Relaxed point defects in MgCdO2 (R-3m)

Each is one defect in a periodic cell, named by the atoms that it adds and removes. Nearby atoms may have rearranged, and its site needn't be the most stable one. Unless it was free, the lattice is the bulk crystal's, which may come from another functional.

O in place of one Cd atom (Cd17Mg18O37, charge -2), loosely relaxed in r2SCAN:
72
Lattice="-3.1389 -7.2489 5.2389 -7.8472 -0.9061 -5.2389 0 -9.0611 -5.2389" pbc="T T T"
Cd -7.86 -8.123 -7.871
Cd -6.282 -10.839 -7.84
O -9.425 -12.702 -6.429
O -7.85 -9.935 -6.422
O -4.669 -9.91 -6.426
O -6.254 -7.171 -6.427
O -7.825 -4.511 -6.354
Mg -9.416 -14.499 -5.278
Mg -4.685 -11.757 -5.29
Mg -7.844 -11.718 -5.203
Mg -9.369 -9.074 -5.219
Mg -6.311 -9.077 -5.217
Mg -3.146 -9.055 -5.246
Mg -4.721 -6.392 -5.2
Mg -7.826 -6.32 -5.244
Mg -6.325 -3.52 -5.212
O -9.51 -10.891 -4.283
O -6.182 -10.892 -4.282
O -7.844 -13.604 -4.184
O -7.836 -8.081 -4.208
O -9.437 -16.261 -4.088
O -3.141 -10.862 -4.118
O -4.713 -8.154 -4.135
O -1.579 -8.137 -4.133
O -7.873 -2.706 -4.076
O -6.295 -5.471 -4.028
O -3.101 -5.447 -4.042
O -4.704 -2.631 -4.015
Cd -6.23 -12.669 -2.741
Cd -3.138 -12.675 -2.651
Cd -9.443 -12.644 -2.745
Cd -7.837 -15.358 -2.646
Cd -4.948 -9.984 -2.642
Cd -1.618 -9.954 -2.629
Cd -9.334 -7.364 -2.64
Cd -6.35 -7.38 -2.613
Cd -3.166 -7.262 -2.616
Cd -7.854 -4.549 -2.616
Cd -4.707 -4.534 -2.638
Cd -1.549 -4.495 -2.615
Cd -3.084 -1.77 -2.621
O -7.822 -11.313 -2.086
O -3.141 -14.473 -1.171
O -6.279 -14.436 -1.153
O -3.189 -9.053 -1.215
O -1.569 -6.321 -1.167
O -6.267 -3.634 -1.182
O -4.727 -11.76 -1.133
O -7.855 -6.361 -1.138
O -4.704 -6.322 -1.147
O -3.125 -3.606 -1.14
O -1.553 -0.893 -1.144
O -9.495 -8.988 -1.032
O -6.203 -8.987 -1.019
O -7.858 -11.744 -0.655
Mg -3.157 -10.847 -0.063
Mg -3.156 -16.273 0
Mg -4.728 -13.561 -0.019
Mg -6.239 -10.771 0.019
Mg -7.849 -8.18 -0.037
Mg -4.679 -8.126 0
Mg -6.273 -5.441 -0.038
Mg -3.119 -5.433 -0.012
Mg -1.565 -2.697 -0.007
O -3.154 -12.687 1.092
O -3.119 -7.245 1.11
O -4.68 -4.538 1.1
O -1.576 -4.529 1.124
O -4.679 -9.951 1.167
O -6.254 -7.192 1.153
Cd -2.9 -9.076 2.602
Cd -4.668 -6.348 2.616

O in place of one Cd atom (Cd17Mg18O37, charge -4), loosely relaxed in r2SCAN:
72
Lattice="-3.1389 -7.2489 5.2389 -7.8472 -0.9061 -5.2389 0 -9.0611 -5.2389" pbc="T T T"
Mg -7.843 -9.962 -10.46
Cd -7.844 -8.115 -7.874
Cd -6.273 -10.862 -7.787
O -9.513 -12.75 -6.464
O -4.583 -9.88 -6.518
O -7.851 -9.91 -6.407
O -6.27 -7.231 -6.392
O -7.827 -4.52 -6.305
Mg -4.62 -11.815 -5.317
Mg -6.276 -9.022 -5.253
Mg -9.41 -14.466 -5.25
Mg -3.118 -9.083 -5.249
Mg -9.363 -8.967 -5.23
Mg -7.835 -6.313 -5.195
Mg -6.21 -3.568 -5.233
Mg -4.709 -6.428 -5.144
Mg -7.89 -11.467 -4.823
O -9.776 -10.731 -4.542
O -5.98 -10.804 -4.446
O -7.836 -13.633 -4.198
O -3.064 -10.875 -4.16
O -4.697 -8.156 -4.151
O -7.847 -8.073 -4.195
O -9.43 -16.28 -4.068
O -4.71 -13.58 -4.097
O -1.546 -8.176 -4.115
O -7.837 -2.718 -4.055
O -4.714 -2.632 -4.01
O -6.369 -5.55 -3.926
O -3.002 -5.519 -3.946
O -7.965 -11.036 -2.913
Cd -7.809 -15.331 -2.671
Cd -3.201 -12.678 -2.669
Cd -5.032 -10.006 -2.685
Cd -4.684 -4.571 -2.693
Cd -1.616 -9.975 -2.569
Cd -6.367 -7.41 -2.577
Cd -9.347 -7.341 -2.614
Cd -3.166 -7.287 -2.604
Cd -7.859 -4.52 -2.553
Cd -1.49 -4.477 -2.605
Cd -3.041 -1.788 -2.64
Cd -9.315 -12.595 -2.52
Cd -6.458 -12.504 -2.517
O -3.373 -9.097 -1.377
O -6.165 -3.68 -1.225
O -1.49 -0.914 -1.165
O -6.238 -14.484 -1.126
O -3.138 -14.489 -1.136
O -4.759 -11.815 -1.11
O -7.871 -6.365 -1.112
O -4.702 -6.327 -1.125
O -1.565 -6.329 -1.144
O -3.088 -3.634 -1.14
O -9.479 -8.987 -1.014
O -6.254 -9.004 -1.013
O -7.838 -11.927 -0.571
Mg -3.26 -10.893 -0.105
Mg -4.708 -13.598 0.01
Mg -6.343 -10.816 0.002
Mg -7.854 -8.172 -0.007
Mg -4.701 -8.159 -0.004
Mg -6.264 -5.398 -0.013
Mg -3.136 -5.428 -0.008
Mg -1.519 -2.698 0.005
O -3.104 -12.671 1.143
O -4.751 -9.984 1.137
O -6.241 -7.2 1.136
O -3.142 -7.211 1.105
O -1.589 -4.542 1.142
Cd -2.728 -9.116 2.561
Cd -4.678 -6.335 2.621

O in place of one Cd atom (Cd17Mg18O37, charge -1, atomic moments summing to 0.9 μB), loosely relaxed in r2SCAN:
72
Lattice="-3.1389 -7.2489 5.2389 -7.8472 -0.9061 -5.2389 0 -9.0611 -5.2389" pbc="T T T"
Cd -7.857 -8.143 -7.865
Cd -6.279 -10.844 -7.843
O -9.419 -12.701 -6.407
O -7.846 -9.952 -6.39
O -4.695 -9.928 -6.393
O -6.243 -7.148 -6.446
O -7.803 -4.498 -6.378
Mg -9.418 -14.511 -5.28
Mg -4.676 -11.774 -5.283
Mg -7.819 -6.307 -5.259
Mg -7.84 -11.743 -5.208
Mg -9.36 -9.065 -5.204
Mg -6.32 -9.081 -5.198
Mg -3.148 -9.063 -5.24
Mg -4.723 -6.404 -5.202
Mg -6.353 -3.491 -5.176
O -7.844 -13.599 -4.153
O -9.491 -10.917 -4.229
O -6.189 -10.915 -4.225
O -7.825 -8.062 -4.208
O -9.438 -16.267 -4.086
O -3.148 -10.865 -4.107
O -4.713 -8.155 -4.125
O -1.596 -8.13 -4.124
O -6.263 -5.422 -4.099
O -3.147 -5.41 -4.108
O -7.888 -2.699 -4.06
O -4.7 -2.655 -4.037
Cd -9.486 -12.685 -2.771
Cd -6.208 -12.701 -2.754
Cd -7.842 -15.383 -2.644
Cd -3.121 -12.683 -2.643
Cd -4.879 -9.968 -2.627
Cd -1.614 -9.957 -2.618
Cd -9.331 -7.365 -2.632
Cd -6.346 -7.372 -2.616
Cd -3.159 -7.251 -2.619
Cd -7.846 -4.553 -2.619
Cd -4.715 -4.531 -2.626
Cd -1.562 -4.502 -2.62
Cd -3.099 -1.771 -2.614
O -7.851 -11.223 -2.127
O -3.147 -14.479 -1.169
O -6.298 -14.424 -1.169
O -3.153 -9.057 -1.175
O -4.702 -6.336 -1.158
O -1.565 -6.32 -1.181
O -6.276 -3.629 -1.166
O -4.756 -11.762 -1.15
O -7.843 -6.355 -1.138
O -3.12 -3.607 -1.148
O -1.568 -0.89 -1.135
O -9.495 -8.995 -1.028
O -6.194 -9.005 -1.025
O -7.865 -11.689 -0.808
Mg -3.16 -10.861 -0.057
Mg -3.16 -16.269 0.003
Mg -4.74 -13.568 -0.029
Mg -7.844 -8.189 -0.044
Mg -4.672 -8.129 0.006
Mg -6.269 -5.449 -0.036
Mg -3.107 -5.437 -0.018
Mg -1.567 -2.699 -0.007
Mg -6.203 -10.746 0.062
O -3.181 -12.697 1.08
O -3.11 -7.241 1.116
O -4.666 -4.553 1.089
O -1.56 -4.528 1.12
O -4.661 -9.948 1.182
O -6.254 -7.202 1.152
Cd -2.953 -9.048 2.62
Cd -4.67 -6.354 2.616

O in place of one Cd atom (Cd17Mg18O37, charge -3, atomic moments summing to 0.9 μB), loosely relaxed in r2SCAN:
72
Lattice="-3.1389 -7.2489 5.2389 -7.8472 -0.9061 -5.2389 0 -9.0611 -5.2389" pbc="T T T"
Mg -7.844 -9.963 -10.469
Cd -7.854 -8.151 -7.874
Cd -6.262 -10.87 -7.837
O -9.462 -12.745 -6.444
O -7.812 -9.923 -6.41
O -4.64 -9.939 -6.431
O -6.261 -7.246 -6.382
O -7.83 -4.525 -6.323
Mg -9.4 -14.486 -5.261
Mg -4.668 -11.787 -5.27
Mg -6.172 -3.59 -5.308
Mg -6.288 -9.059 -5.217
Mg -3.12 -9.075 -5.24
Mg -9.364 -8.974 -5.249
Mg -4.692 -6.392 -5.175
Mg -7.832 -6.317 -5.201
Mg -7.89 -11.6 -5.008
O -9.657 -10.767 -4.544
O -6.103 -10.876 -4.262
O -7.839 -8.069 -4.184
O -9.405 -16.26 -4.06
O -7.835 -13.581 -4.142
O -4.711 -13.583 -4.097
O -3.098 -10.866 -4.123
O -4.704 -8.154 -4.135
O -1.55 -8.165 -4.113
O -7.844 -2.712 -4.061
O -6.297 -5.492 -4.014
O -3.046 -5.48 -3.99
O -4.681 -2.674 -4.04
O -8.373 -10.937 -2.815
Cd -3.183 -12.692 -2.654
Cd -7.795 -15.367 -2.626
Cd -9.441 -12.76 -2.585
Cd -6.475 -12.444 -2.57
Cd -4.887 -9.963 -2.646
Cd -1.592 -9.981 -2.578
Cd -9.343 -7.36 -2.609
Cd -6.35 -7.385 -2.592
Cd -3.163 -7.255 -2.617
Cd -7.84 -4.531 -2.594
Cd -4.702 -4.55 -2.639
Cd -1.53 -4.482 -2.6
Cd -3.049 -1.788 -2.619
O -3.265 -9.042 -1.306
O -1.559 -6.322 -1.156
O -6.232 -3.639 -1.173
O -6.247 -14.497 -1.13
O -3.127 -14.488 -1.133
O -4.73 -11.79 -1.133
O -7.843 -6.346 -1.114
O -4.707 -6.318 -1.126
O -3.114 -3.622 -1.125
O -1.524 -0.908 -1.149
O -9.469 -8.972 -1.001
O -6.22 -9.012 -1.03
O -7.744 -11.901 -0.778
Mg -3.219 -10.892 -0.093
Mg -4.716 -13.591 -0.014
Mg -6.286 -10.821 0.009
Mg -7.833 -8.177 -0.02
Mg -4.688 -8.145 0.008
Mg -6.268 -5.399 0.007
Mg -3.136 -5.422 0.007
Mg -1.526 -2.695 0.007
O -3.127 -12.681 1.121
O -3.132 -7.223 1.113
O -1.576 -4.538 1.146
O -4.698 -9.975 1.153
O -6.252 -7.212 1.151
Cd -2.775 -9.108 2.567
Cd -4.673 -6.325 2.628

Mg in place of one O atom (Cd18Mg19O35, charge +2), loosely relaxed in r2SCAN:
72
Lattice="-3.1389 -7.2489 5.2389 -7.8472 -0.9061 -5.2389 0 -9.0611 -5.2389" pbc="T T T"
Cd -6.372 -10.848 -7.838
Cd -7.822 -8.266 -7.829
O -9.415 -12.765 -6.389
O -4.643 -9.942 -6.359
O -6.222 -7.235 -6.395
O -7.821 -4.545 -6.419
Mg -7.841 -12.344 -5.269
Mg -4.713 -11.755 -5.27
Mg -7.859 -9.983 -5.293
Mg -7.842 -6.353 -5.293
Mg -4.637 -6.246 -5.257
Mg -9.483 -14.614 -5.245
Mg -3.006 -9.062 -5.225
Mg -5.813 -8.795 -5.236
Mg -6.284 -3.629 -5.25
O -9.298 -10.839 -4.311
O -6.388 -10.802 -4.331
O -7.865 -8.298 -4.338
O -9.41 -16.354 -4.166
O -7.848 -2.763 -4.166
O -4.758 -13.525 -4.11
O -3.119 -10.834 -4.051
O -1.544 -8.132 -4.14
O -6.267 -5.489 -4.141
O -3.119 -5.377 -4.131
O -4.739 -2.713 -4.097
O -7.836 -13.744 -4.039
O -4.6 -8.084 -4.01
Cd -3.085 -7.189 -2.653
Cd -7.847 -4.559 -2.709
Cd -7.83 -15.478 -2.649
Cd -9.418 -12.705 -2.631
Cd -6.26 -12.686 -2.609
Cd -3.133 -12.689 -2.637
Cd -7.844 -9.962 -2.569
Cd -4.666 -9.965 -2.608
Cd -1.461 -9.915 -2.578
Cd -9.426 -7.231 -2.617
Cd -6.264 -7.228 -2.615
Cd -4.704 -4.526 -2.641
Cd -1.562 -4.515 -2.642
Cd -3.136 -1.825 -2.634
O -3.15 -14.502 -1.157
O -7.832 -11.767 -1.184
O -4.701 -11.76 -1.159
O -9.419 -9.07 -1.199
O -6.278 -9.071 -1.177
O -7.839 -6.374 -1.179
O -6.283 -3.703 -1.169
O -6.285 -14.484 -1.121
O -3.16 -9.019 -1.129
O -4.686 -6.346 -1.13
O -1.611 -6.291 -1.149
O -3.15 -3.588 -1.134
O -1.559 -0.919 -1.143
Mg -4.685 -13.582 -0.003
Mg -6.257 -10.859 -0.001
Mg -3.124 -10.877 -0.033
Mg -7.868 -8.177 -0.001
Mg -4.798 -8.163 -0.007
Mg -2.029 -7.847 0.007
Mg -6.223 -5.544 -0.01
Mg -3.208 -5.313 -0.003
Mg -1.568 -2.712 -0.016
O -4.663 -9.952 1.117
O -6.286 -7.292 1.105
O -1.572 -4.568 1.105
O -3.106 -12.703 1.161
O -3.267 -7.158 1.227
Cd -3.159 -9.065 2.626
Cd -4.769 -6.314 2.661
Mg -3.14 -7.269 5.219

Mg in place of one O atom (Cd18Mg19O35, charge +4), loosely relaxed in r2SCAN:
72
Lattice="-3.1389 -7.2489 5.2389 -7.8472 -0.9061 -5.2389 0 -9.0611 -5.2389" pbc="T T T"
Cd -6.229 -10.936 -7.965
Cd -7.823 -8.093 -7.948
O -9.38 -12.668 -6.458
O -4.755 -9.962 -6.417
O -6.291 -7.322 -6.431
O -7.829 -4.539 -6.416
Mg -9.467 -14.613 -5.251
Mg -4.743 -11.751 -5.289
Mg -7.852 -9.954 -5.264
Mg -7.849 -6.359 -5.299
Mg -6.278 -3.652 -5.271
Mg -7.86 -12.335 -5.229
Mg -3.01 -9.049 -5.22
Mg -5.796 -8.788 -5.196
Mg -4.609 -6.243 -5.239
O -9.284 -10.817 -4.365
O -6.406 -10.786 -4.358
O -7.862 -8.288 -4.34
O -6.263 -5.507 -4.153
O -4.703 -2.749 -4.156
O -9.455 -16.382 -4.098
O -4.803 -13.518 -4.127
O -3.186 -10.854 -4.114
O -1.497 -8.172 -4.057
O -3.088 -5.377 -4.136
O -7.858 -2.735 -4.107
O -7.865 -13.764 -4.048
O -4.563 -8.077 -4.015
Cd -1.609 -10.007 -2.703
Cd -7.852 -4.591 -2.714
Cd -7.806 -15.462 -2.637
Cd -9.417 -12.69 -2.624
Cd -6.266 -12.694 -2.612
Cd -3.152 -12.711 -2.65
Cd -7.851 -9.962 -2.56
Cd -4.687 -9.962 -2.612
Cd -9.446 -7.225 -2.606
Cd -6.267 -7.222 -2.61
Cd -3.102 -7.163 -2.632
Cd -4.701 -4.543 -2.65
Cd -1.568 -4.488 -2.65
Cd -3.116 -1.826 -2.643
O -7.837 -11.794 -1.206
O -4.694 -11.752 -1.187
O -9.428 -9.073 -1.193
O -6.266 -9.061 -1.196
O -3.069 -9.019 -1.181
O -7.861 -6.371 -1.16
O -1.539 -6.371 -1.185
O -6.335 -3.594 -1.22
O -3.164 -3.603 -1.162
O -6.271 -14.499 -1.09
O -3.149 -14.492 -1.13
O -4.705 -6.327 -1.123
O -1.577 -0.917 -1.122
Mg -3.116 -10.856 -0.058
Mg -4.682 -13.549 -0.023
Mg -6.234 -10.858 -0.013
Mg -7.858 -8.185 -0.016
Mg -4.809 -8.146 0
Mg -6.252 -5.554 0.009
Mg -3.243 -5.306 0.011
Mg -1.59 -2.733 -0.035
Mg -2.043 -7.849 0.05
O -3.082 -12.645 1.11
O -4.634 -9.927 1.094
O -6.306 -7.304 1.111
O -1.591 -4.577 1.093
O -3.29 -7.135 1.225
Cd -3.178 -9.051 2.637
Cd -4.773 -6.313 2.667
Mg -3.144 -7.275 5.211

Mg in place of one O atom (Cd18Mg19O35, charge +3, atomic moments summing to 0.6 μB), loosely relaxed in r2SCAN:
72
Lattice="-3.1389 -7.2489 5.2389 -7.8472 -0.9061 -5.2389 0 -9.0611 -5.2389" pbc="T T T"
Cd -6.283 -10.903 -7.897
Cd -7.822 -8.164 -7.886
O -9.39 -12.714 -6.414
O -4.696 -9.954 -6.382
O -6.252 -7.27 -6.406
O -7.822 -4.535 -6.408
Mg -4.724 -11.756 -5.276
Mg -7.878 -9.989 -5.275
Mg -7.845 -6.351 -5.294
Mg -6.278 -3.64 -5.255
Mg -9.472 -14.616 -5.241
Mg -7.833 -12.35 -5.246
Mg -3.013 -9.058 -5.22
Mg -5.82 -8.8 -5.216
Mg -4.626 -6.248 -5.247
O -7.878 -8.302 -4.35
O -9.297 -10.84 -4.303
O -6.405 -10.802 -4.349
O -9.433 -16.372 -4.119
O -4.777 -13.523 -4.113
O -3.155 -10.847 -4.079
O -1.518 -8.153 -4.09
O -6.265 -5.5 -4.142
O -3.103 -5.379 -4.129
O -7.849 -2.745 -4.123
O -4.716 -2.733 -4.122
O -7.845 -13.762 -4.04
O -4.59 -8.087 -4.012
Cd -7.847 -4.581 -2.707
Cd -7.813 -15.471 -2.633
Cd -9.415 -12.691 -2.627
Cd -6.259 -12.689 -2.604
Cd -3.14 -12.701 -2.636
Cd -7.842 -9.961 -2.555
Cd -4.672 -9.964 -2.604
Cd -1.541 -9.965 -2.641
Cd -9.434 -7.228 -2.604
Cd -6.264 -7.224 -2.609
Cd -3.096 -7.178 -2.644
Cd -4.698 -4.538 -2.643
Cd -1.559 -4.498 -2.644
Cd -3.123 -1.825 -2.633
O -7.83 -11.781 -1.189
O -4.691 -11.754 -1.168
O -9.418 -9.069 -1.187
O -6.265 -9.064 -1.188
O -7.849 -6.376 -1.162
O -1.58 -6.311 -1.169
O -6.298 -3.664 -1.191
O -6.274 -14.494 -1.099
O -3.147 -14.495 -1.137
O -3.103 -9.016 -1.146
O -4.69 -6.341 -1.125
O -3.153 -3.594 -1.144
O -1.565 -0.919 -1.127
Mg -4.683 -13.568 -0.005
Mg -6.245 -10.86 -0.004
Mg -3.114 -10.865 -0.034
Mg -7.858 -8.182 -0.001
Mg -4.797 -8.157 0.001
Mg -2.036 -7.821 0.025
Mg -6.229 -5.555 0.003
Mg -3.223 -5.305 0.004
Mg -1.574 -2.721 -0.02
O -3.093 -12.677 1.137
O -4.65 -9.94 1.109
O -6.292 -7.301 1.115
O -1.582 -4.572 1.105
O -3.278 -7.144 1.234
Cd -3.159 -9.058 2.632
Cd -4.769 -6.313 2.671
Mg -3.139 -7.272 5.218

Cd in place of one O atom (Cd19Mg18O35, charge +2), loosely relaxed in r2SCAN:
72
Lattice="-3.1389 -7.2489 5.2389 -7.8472 -0.9061 -5.2389 0 -9.0611 -5.2389" pbc="T T T"
Cd -6.244 -10.925 -7.982
Cd -7.824 -8.104 -7.978
O -9.394 -12.723 -6.387
O -4.69 -9.939 -6.355
O -6.243 -7.258 -6.371
O -7.84 -4.555 -6.415
Cd -7.848 -9.967 -5.98
Mg -9.447 -14.582 -5.274
Mg -4.733 -11.761 -5.272
Mg -3.053 -9.045 -5.253
Mg -7.848 -6.359 -5.277
Mg -6.276 -3.644 -5.283
Mg -4.644 -6.266 -5.249
Mg -7.845 -12.235 -5.144
Mg -5.887 -8.831 -5.114
O -9.327 -10.827 -4.263
O -6.369 -10.817 -4.269
O -7.85 -8.251 -4.263
O -9.417 -16.352 -4.172
O -7.85 -2.757 -4.174
O -4.761 -13.54 -4.108
O -3.171 -10.86 -4.1
O -1.547 -8.142 -4.145
O -6.267 -5.468 -4.132
O -3.113 -5.392 -4.125
O -4.705 -2.737 -4.14
O -7.855 -13.745 -4.031
O -4.58 -8.078 -4.004
Cd -7.847 -9.963 -2.662
Cd -1.601 -9.997 -2.733
Cd -7.845 -4.539 -2.675
Cd -7.853 -15.473 -2.619
Cd -9.417 -12.69 -2.61
Cd -6.259 -12.68 -2.606
Cd -3.14 -12.703 -2.633
Cd -4.691 -9.967 -2.593
Cd -9.42 -7.227 -2.611
Cd -6.272 -7.218 -2.607
Cd -3.077 -7.207 -2.609
Cd -4.705 -4.548 -2.633
Cd -1.581 -4.51 -2.641
Cd -3.13 -1.817 -2.634
O -3.148 -14.494 -1.152
O -7.834 -11.773 -1.189
O -4.694 -11.76 -1.159
O -9.418 -9.077 -1.205
O -6.28 -9.066 -1.188
O -7.845 -6.363 -1.169
O -6.303 -3.664 -1.15
O -6.281 -14.481 -1.127
O -3.144 -9.024 -1.12
O -4.704 -6.338 -1.126
O -1.599 -6.324 -1.122
O -3.161 -3.601 -1.149
O -1.574 -0.921 -1.141
Mg -4.703 -13.573 -0.022
Mg -6.262 -10.859 -0.013
Mg -3.116 -10.86 -0.033
Mg -7.851 -8.174 -0.039
Mg -4.788 -8.153 -0.007
Mg -6.246 -5.521 -0.001
Mg -3.204 -5.344 0.002
Mg -1.576 -2.735 -0.034
Mg -1.961 -7.914 0.123
O -3.106 -12.66 1.12
O -4.675 -9.947 1.119
O -6.301 -7.29 1.112
O -1.579 -4.549 1.115
O -3.273 -7.156 1.23
Cd -3.161 -9.073 2.63
Cd -4.773 -6.315 2.652
Mg -3.14 -7.266 5.199

Cd in place of one O atom (Cd19Mg18O35, charge +4), loosely relaxed in r2SCAN:
72
Lattice="-3.1389 -7.2489 5.2389 -7.8472 -0.9061 -5.2389 0 -9.0611 -5.2389" pbc="T T T"
Cd -6.191 -10.955 -7.996
Cd -7.821 -8.048 -7.99
O -9.353 -12.646 -6.423
O -6.337 -12.638 -6.428
O -4.768 -9.958 -6.381
O -6.298 -7.343 -6.398
O -7.834 -4.553 -6.397
Cd -7.857 -9.951 -5.927
Mg -4.745 -11.759 -5.275
Mg -7.847 -6.367 -5.27
Mg -6.263 -3.657 -5.275
Mg -9.437 -14.589 -5.245
Mg -3.044 -9.046 -5.223
Mg -4.611 -6.265 -5.218
Mg -7.841 -12.251 -5.11
Mg -5.872 -8.83 -5.078
O -9.287 -10.805 -4.317
O -6.411 -10.795 -4.329
O -7.853 -8.28 -4.295
O -9.446 -16.384 -4.095
O -4.798 -13.523 -4.109
O -3.197 -10.863 -4.106
O -1.499 -8.173 -4.062
O -6.259 -5.5 -4.133
O -3.083 -5.385 -4.116
O -4.691 -2.755 -4.148
O -7.851 -2.742 -4.11
O -7.861 -13.764 -4.022
O -4.559 -8.082 -3.995
Cd -1.641 -10.033 -2.749
Cd -7.843 -4.578 -2.679
Cd -7.817 -15.468 -2.6
Cd -9.41 -12.689 -2.591
Cd -6.253 -12.693 -2.582
Cd -3.147 -12.718 -2.631
Cd -7.844 -9.965 -2.645
Cd -4.685 -9.962 -2.578
Cd -9.43 -7.225 -2.585
Cd -6.27 -7.218 -2.585
Cd -3.092 -7.179 -2.594
Cd -4.697 -4.556 -2.631
Cd -1.572 -4.494 -2.635
Cd -3.114 -1.823 -2.625
O -7.832 -11.795 -1.192
O -4.675 -11.752 -1.165
O -9.414 -9.081 -1.189
O -6.263 -9.064 -1.187
O -3.038 -9.021 -1.154
O -1.529 -6.396 -1.151
O -6.265 -14.499 -1.079
O -3.138 -14.485 -1.112
O -7.855 -6.364 -1.138
O -4.709 -6.326 -1.105
O -3.16 -3.612 -1.149
O -1.579 -0.921 -1.106
Mg -4.686 -13.549 -0.013
Mg -6.237 -10.86 -0.009
Mg -3.102 -10.846 -0.034
Mg -7.842 -8.191 -0.024
Mg -4.793 -8.142 0.021
Mg -6.259 -5.545 0.033
Mg -3.232 -5.332 0.029
Mg -1.586 -2.746 -0.026
Mg -1.975 -7.898 0.169
O -3.073 -12.634 1.117
O -4.637 -9.929 1.114
O -6.307 -7.306 1.134
O -1.591 -4.569 1.118
O -3.29 -7.136 1.245
Cd -3.169 -9.062 2.658
Cd -4.771 -6.315 2.68
Mg -3.136 -7.275 5.215

Cd in place of one O atom (Cd19Mg18O35, charge -2), loosely relaxed in r2SCAN:
72
Lattice="-3.1389 -7.2489 5.2389 -7.8472 -0.9061 -5.2389 0 -9.0611 -5.2389" pbc="T T T"
Cd -7.758 -8.046 -8.152
Cd -6.149 -10.883 -8.097
O -7.849 -4.574 -6.376
O -9.46 -12.841 -6.341
Cd -7.722 -9.834 -6.301
O -4.492 -9.898 -6.198
O -6.099 -7.1 -6.149
Mg -9.432 -14.585 -5.351
Mg -4.738 -11.748 -5.266
Mg -7.835 -6.378 -5.253
Mg -6.272 -3.651 -5.3
Mg -7.935 -12.113 -5.168
Mg -3.003 -9.034 -5.235
Mg -4.61 -6.236 -5.196
Mg -5.841 -8.821 -5.09
O -9.391 -16.353 -4.439
O -1.537 -8.123 -4.252
O -6.331 -10.803 -4.239
O -7.833 -8.26 -4.243
O -7.828 -2.742 -4.244
O -4.69 -2.75 -4.232
O -7.857 -13.72 -4.062
O -4.736 -13.556 -4.099
O -9.458 -10.929 -4.105
O -3.107 -10.882 -4.077
O -6.264 -5.394 -4.062
O -3.124 -5.399 -4.101
O -4.532 -8.062 -3.936
Cd -7.843 -9.991 -2.699
Cd -1.626 -9.995 -2.661
Cd -9.406 -7.244 -2.654
Cd -8.021 -15.51 -2.574
Cd -9.436 -12.773 -2.573
Cd -6.299 -12.691 -2.635
Cd -3.149 -12.696 -2.632
Cd -4.699 -9.976 -2.592
Cd -6.235 -7.199 -2.619
Cd -1.579 -4.575 -2.6
Cd -4.706 -4.52 -2.586
Cd -7.833 -4.44 -2.643
Cd -3.193 -1.804 -2.598
Cd -2.973 -7.27 -2.546
O -9.411 -9.112 -1.272
O -3.178 -14.513 -1.23
O -7.824 -11.755 -1.169
O -6.309 -9.05 -1.186
O -7.816 -6.358 -1.234
O -1.546 -0.937 -1.164
O -6.277 -14.46 -1.143
O -4.741 -11.766 -1.148
O -4.713 -6.34 -1.098
O -6.291 -3.71 -1.069
O -3.145 -3.608 -1.108
O -3.335 -9.041 -1.006
O -1.678 -6.288 -0.992
Mg -4.723 -13.575 -0.059
Mg -7.844 -8.17 -0.11
Mg -6.273 -10.862 -0.015
Mg -3.166 -10.873 -0.017
Mg -4.821 -8.148 0.02
Mg -6.28 -5.488 0.008
Mg -3.197 -5.38 0.03
Mg -1.561 -2.739 -0.015
Mg -1.929 -8.059 0.112
O -3.184 -12.636 1.016
O -6.329 -7.263 1.114
O -1.553 -4.533 1.148
O -4.777 -9.969 1.173
O -3.256 -7.204 1.231
Cd -3.184 -9.122 2.618
Cd -4.81 -6.338 2.631
Mg -3.134 -7.277 5.138

Cd in place of one O atom (Cd19Mg18O35, charge -4), loosely relaxed in r2SCAN:
72
Lattice="-3.1389 -7.2489 5.2389 -7.8472 -0.9061 -5.2389 0 -9.0611 -5.2389" pbc="T T T"
Cd -7.827 -8.15 -8.072
Cd -5 -8.343 -7.771
Cd -7.612 -10.108 -6.423
O -7.884 -4.621 -6.446
O -9.481 -12.874 -6.2
O -6.301 -12.799 -6.097
O -4.616 -9.874 -6.139
O -6.159 -7.088 -6.093
Mg -6.262 -3.668 -5.41
Mg -9.437 -14.611 -5.309
Mg -3.089 -9.006 -5.269
Mg -4.773 -11.729 -5.222
Mg -7.845 -6.319 -5.197
Mg -4.631 -6.234 -5.18
Mg -7.972 -12.143 -5.023
Mg -6.05 -8.805 -5.008
O -7.838 -2.751 -4.553
O -9.399 -16.388 -4.535
O -1.579 -8.113 -4.318
O -3.126 -10.902 -4.181
O -4.661 -13.599 -4.054
O -3.156 -5.397 -4.079
O -6.277 -5.31 -4.062
O -7.874 -13.803 -3.97
O -9.476 -11.034 -3.979
O -7.808 -8.04 -4
O -4.574 -8.041 -3.952
O -6.158 -10.891 -3.928
Cd -6.22 -1.877 -3.146
Cd -1.545 -10.012 -2.882
Cd -7.814 -9.982 -2.728
Cd -6.265 -12.731 -2.594
Cd -3.1 -12.618 -2.612
Cd -9.406 -7.155 -2.633
Cd -6.217 -7.118 -2.59
Cd -1.622 -4.563 -2.622
Cd -4.79 -4.43 -2.557
Cd -7.827 -4.242 -2.586
Cd -3.314 -1.792 -2.624
Cd -9.454 -12.847 -2.541
Cd -4.585 -9.954 -2.547
Cd -2.984 -7.288 -2.534
O -9.383 -9.093 -1.368
O -3.207 -14.497 -1.251
O -1.633 -0.916 -1.267
O -7.821 -11.78 -1.185
O -6.233 -9.019 -1.21
O -7.793 -6.282 -1.215
O -6.314 -14.463 -1.144
O -4.706 -11.772 -1.087
O -4.669 -6.323 -1.098
O -3.174 -3.614 -1.138
O -3.217 -9.036 -0.957
O -1.64 -6.268 -0.998
Mg -7.798 -8.151 -0.183
Mg -4.732 -13.575 -0.054
Mg -1.589 -2.753 -0.091
Mg -6.244 -10.86 -0.046
Mg -3.125 -10.893 0.019
Mg -4.748 -8.153 0.024
Mg -3.172 -5.388 0.035
Mg -1.706 -8.052 0.1
Mg -6.278 -5.507 0.054
O -7.778 -9.985 0.851
O -3.229 -12.697 1.097
O -6.301 -7.278 1.089
O -1.545 -4.472 1.137
O -4.776 -9.963 1.171
O -3.173 -7.222 1.192
Cd -3.194 -9.109 2.594
Cd -4.814 -6.34 2.589
Mg -3.163 -7.263 5.038
